Relaxed crystal structures

ScRuPdAl (F-43m), relaxed in r2SCAN:
{"group": "F-43m", "cell": {"a": 6.231}, "sites": [["Sc", "4a", 0, 0, 0], ["Al", "4b", 0.5, 0.5, 0.5], ["Pd", "4c", 0.25, 0.25, 0.25], ["Ru", "4d", 0.75, 0.75, 0.75]]}

ScOsPdAl (F-43m), relaxed in r2SCAN:
{"group": "F-43m", "cell": {"a": 6.25}, "sites": [["Sc", "4a", 0, 0, 0], ["Al", "4b", 0.5, 0.5, 0.5], ["Pd", "4c", 0.25, 0.25, 0.25], ["Os", "4d", 0.75, 0.75, 0.75]]}

ScRuPtAl (F-43m), relaxed in r2SCAN:
{"group": "F-43m", "cell": {"a": 6.227}, "sites": [["Sc", "4a", 0, 0, 0], ["Al", "4b", 0.5, 0.5, 0.5], ["Pt", "4c", 0.25, 0.25, 0.25], ["Ru", "4d", 0.75, 0.75, 0.75]]}

LiTiIrPd (F-43m), relaxed in r2SCAN:
{"group": "F-43m", "cell": {"a": 6.045}, "sites": [["Ti", "4a", 0, 0, 0], ["Li", "4b", 0.5, 0.5, 0.5], ["Pd", "4c", 0.25, 0.25, 0.25], ["Ir", "4d", 0.75, 0.75, 0.75]]}

ScRu2Pd2Al3 (P-4m2), relaxed in r2SCAN:
{"group": "P-4m2", "cell": {"a": 4.298, "c": 6.205}, "sites": [["Sc", "1a", 0, 0, 0], ["Al", "1b", 0.5, 0.5, 0], ["Al", "1c", 0.5, 0.5, 0.5], ["Al", "1d", 0, 0, 0.5], ["Pd", "2g", 0, 0.5, 0.2604], ["Ru", "2g", 0, 0.5, 0.7367]]}

ScRu2Pd2Al3 (R3m), relaxed in r2SCAN:
{"group": "R3m", "cell": {"a": 4.33, "c": 21.175}, "sites": [["Sc", "3a", 0, 0, 0], ["Pd", "3a", 0, 0, 0.1285], ["Al", "3a", 0, 0, 0.2499], ["Ru", "3a", 0, 0, 0.3792], ["Al", "3a", 0, 0, 0.5008], ["Pd", "3a", 0, 0, 0.6212], ["Al", "3a", 0, 0, 0.7506], ["Ru", "3a", 0, 0, 0.8726]]}

TiRePdAl (F-43m), relaxed in r2SCAN:
{"group": "F-43m", "cell": {"a": 6.154}, "sites": [["Ti", "4a", 0, 0, 0], ["Al", "4b", 0.5, 0.5, 0.5], ["Pd", "4c", 0.25, 0.25, 0.25], ["Re", "4d", 0.75, 0.75, 0.75]]}

TiMnPdAl (F-43m), relaxed in r2SCAN:
{"group": "F-43m", "cell": {"a": 6.183}, "sites": [["Ti", "4a", 0, 0, 0], ["Al", "4b", 0.5, 0.5, 0.5], ["Pd", "4c", 0.25, 0.25, 0.25], ["Mn", "4d", 0.75, 0.75, 0.75]]}
